Relaxed structures: I4/mmm NbGa3(101) on P63/mmc Hf3Al3C5(0001)

6 cells of NbGa3(101) on 12 of Hf3Al3C5(0001), with [10-1] along [1-210]; the film is strained by +4.9% and +1.2% in the plane and −1.4% along its normal. The learned potential PET-MAD placed the film on the substrate, for up to three pairs of terminations. DFT then relaxed up to 6 Å on each side of the interface, with the rest of the substrate held and the rest of the film rigid, and the same atoms of each slab alone.

The interface (Al36C60Ga72Hf36Nb24), relaxed in r2SCAN+rVV10:
228
Lattice="-4.9684 -8.6055 0 9.9368 -5.737 0 0 0 40.32" pbc="T T F"
Al 1.66 -12.429 7.124
Al 4.973 -12.429 7.124
Al -3.308 -9.561 7.124
Al 0.004 -9.561 7.124
Al 3.317 -9.561 7.124
Al 6.629 -9.561 7.124
Al -1.652 -6.692 7.124
Al 1.661 -6.692 7.124
Al 4.973 -6.692 7.124
Al 8.285 -6.692 7.124
Al 0.004 -3.824 7.124
Al 3.317 -3.824 7.124
C 0.005 -11.475 7.66
C 3.317 -11.475 7.66
C -4.963 -8.606 7.66
C -1.651 -8.606 7.66
C 1.661 -8.606 7.66
C 4.974 -8.606 7.66
C -3.307 -5.738 7.66
C 0.005 -5.738 7.66
C 3.317 -5.738 7.66
C 6.63 -5.738 7.66
C -1.651 -2.869 7.66
C 1.661 -2.869 7.66
Hf 1.655 -10.518 9.334
Hf 4.968 -10.518 9.334
Hf -3.313 -7.65 9.334
Hf -0.001 -7.65 9.334
Hf 3.312 -7.65 9.334
Hf 6.624 -7.65 9.334
Hf -1.657 -4.781 9.334
Hf 1.655 -4.781 9.334
Hf 4.968 -4.781 9.334
Hf 8.28 -4.781 9.334
Hf -0.001 -1.913 9.334
Hf 3.312 -1.913 9.334
C 4.967 -12.432 10.531
C -0.001 -9.563 10.531
C 3.311 -9.563 10.531
C 6.623 -9.563 10.531
C -1.657 -6.695 10.531
C 1.655 -6.695 10.531
C 4.967 -6.695 10.531
C 8.28 -6.695 10.531
C -0.001 -3.826 10.531
C 3.311 -3.826 10.531
C 6.623 -3.826 10.531
C 1.655 -0.958 10.531
Hf 3.312 -11.474 11.897
Hf -1.656 -8.605 11.897
Hf 1.656 -8.605 11.897
Hf 4.968 -8.605 11.897
Hf -3.312 -5.737 11.897
Hf 0 -5.737 11.897
Hf 3.312 -5.737 11.897
Hf 6.625 -5.737 11.897
Hf -1.656 -2.869 11.897
Hf 1.656 -2.869 11.897
Hf 4.968 -2.868 11.897
Hf 0 0 11.897
C 1.656 -10.518 13.254
C 4.968 -10.518 13.254
C -3.312 -7.649 13.254
C 0 -7.649 13.254
C 3.312 -7.649 13.254
C 6.625 -7.649 13.254
C -1.656 -4.781 13.254
C 1.656 -4.781 13.254
C 4.968 -4.781 13.254
C 8.281 -4.781 13.254
C 0 -1.912 13.254
C 3.312 -1.912 13.254
Hf 1.655 -12.421 14.503
Hf 4.968 -12.444 14.491
Hf -0.005 -9.56 14.485
Hf 3.321 -9.557 14.48
Hf 6.624 -9.551 14.477
Hf -1.661 -6.7 14.486
Hf 1.658 -6.689 14.499
Hf 4.954 -6.696 14.48
Hf 8.295 -6.696 14.495
Hf 0.009 -3.829 14.483
Hf 3.298 -3.827 14.481
Hf 1.664 -0.959 14.469
C -1.667 -8.622 15.942
C 4.985 -8.608 15.948
C 3.277 -5.76 15.95
C -0.007 -5.733 15.93
C 9.927 -5.75 15.94
C 0.029 -11.46 15.993
C 3.31 -11.465 16.001
C 8.285 -8.578 16.011
C 1.678 -2.887 16.002
C 1.666 -8.582 16.066
C -3.296 -5.788 16.092
C 6.605 -5.721 16.125
Al -1.623 -10.512 16.744
Al 4.961 -10.493 16.733
Al -0.057 -7.618 16.73
Al 4.847 -4.768 16.726
Al -1.603 -4.749 16.721
Al 0.053 -1.886 16.75
Al 3.377 -13.377 16.798
Al 1.679 -10.492 16.758
Al -3.344 -7.786 16.781
Al 3.391 -7.659 16.799
Al 6.592 -7.672 16.755
Al 1.622 -4.823 16.79
Al -3.225 -5.793 18.445
Al 6.546 -5.646 18.554
C 5.044 -10.573 18.698
C -1.578 -10.546 18.738
Al 1.627 -8.514 18.72
C -0.073 -7.62 18.681
C 4.84 -4.794 18.697
C -1.71 -4.711 18.724
Al 5.02 -2.902 18.741
Al -1.619 -2.831 18.655
C 0.064 -1.908 18.723
Al 3.356 -11.475 18.803
C -3.34 -7.711 18.831
C 3.376 -7.721 18.829
C 6.65 -7.603 18.831
C 1.591 -4.832 18.797
C 8.232 -4.76 18.819
Al 1.756 -2.913 18.812
C 1.682 -10.45 18.883
Al -1.687 -8.674 18.855
Al 3.216 -5.84 18.899
Al -0.103 -5.693 18.925
Al 5.03 -8.682 19.093
Al 9.873 -5.736 19.136
Ga 5.499 -11.435 20.624
Ga -0.346 -7.581 20.736
Ga 4.028 -4.367 20.724
Ga 0.083 -2.496 20.702
Ga 2.657 -9.959 20.807
Ga 6.905 -6.783 20.777
Nb 7.438 -9.381 21.329
Nb 3.243 -12.808 21.362
Nb -0.058 -10.419 21.355
Nb -3.253 -8.428 21.377
Nb 1.174 -5.119 21.364
Nb 4.057 -7.334 21.459
Ga 2.354 -2.653 22.02
Ga -1.924 -6.13 22.133
Ga 1.551 -8.024 22.208
Ga 9.014 -6.605 22.268
Ga 5.73 -4.947 22.318
Ga 4.766 -9.88 22.367
Ga -0.414 -3.772 23.032
Ga 5.331 -12.761 23.09
Ga 1.974 -11.055 23.072
Ga -1.266 -8.897 23.09
Ga 6.172 -7.666 23.118
Ga 2.964 -5.602 23.132
Ga 4.318 -3.091 23.846
Ga 6.852 -10.316 23.937
Ga 0.212 -6.425 23.856
Ga 1.074 -1.203 23.904
Ga 3.453 -8.37 23.971
Ga 7.682 -5.087 23.976
Nb 4.092 -11.167 24.797
Nb 0.813 -9.23 24.777
Nb 8.274 -7.835 24.783
Nb -2.499 -7.286 24.791
Nb 4.965 -5.923 24.826
Nb 1.653 -3.914 24.769
Ga -1.865 -10.08 25.64
Ga -1.037 -4.82 25.646
Ga 4.763 -13.917 25.661
Ga 1.404 -11.995 25.655
Ga 5.563 -8.661 25.671
Ga 2.23 -6.717 25.654
Ga 6.186 -11.402 26.491
Ga 2.874 -9.49 26.491
Ga -0.438 -7.577 26.491
Ga 7.015 -6.143 26.491
Ga 3.702 -4.231 26.491
Ga 0.39 -2.318 26.491
Ga 3.481 -12.261 27.338
Ga 0.168 -10.349 27.338
Ga 7.621 -8.914 27.338
Ga -3.144 -8.436 27.338
Ga 4.309 -7.002 27.338
Ga 0.996 -5.09 27.338
Nb 4.924 -9.764 28.204
Nb 1.612 -7.851 28.204
Nb 9.064 -6.417 28.204
Nb -1.701 -5.939 28.204
Nb 5.752 -4.505 28.204
Nb 2.44 -2.592 28.204
Ga 5.539 -12.517 29.085
Ga 2.226 -10.605 29.085
Ga -1.086 -8.693 29.085
Ga 6.367 -7.258 29.085
Ga 3.054 -5.346 29.085
Ga -0.258 -3.434 29.085
Ga 6.993 -10.005 29.926
Ga 3.68 -8.092 29.926
Ga 0.368 -6.18 29.926
Ga 7.821 -4.746 29.926
Ga 4.508 -2.833 29.926
Ga 1.196 -0.921 29.926
Ga 4.294 -10.848 30.713
Ga 0.982 -8.935 30.713
Ga 8.435 -7.501 30.713
Ga -2.33 -7.023 30.713
Ga 5.122 -5.589 30.713
Ga 1.81 -3.676 30.713
Nb 4.891 -13.646 31.628
Nb 1.578 -11.733 31.628
Nb -1.734 -9.821 31.628
Nb 5.719 -8.387 31.628
Nb 2.406 -6.474 31.628
Nb -0.906 -4.562 31.628
Ga 6.428 -10.99 32.622
Ga 3.116 -9.077 32.622
Ga -0.196 -7.165 32.622
Ga 7.256 -5.731 32.622
Ga 3.944 -3.818 32.622
Ga 0.632 -1.906 32.622
Ga 3.896 -11.544 33.193
Ga 0.583 -9.632 33.193
Ga 8.036 -8.197 33.193
Ga -2.729 -7.719 33.193
Ga 4.724 -6.285 33.193
Ga 1.411 -4.372 33.193
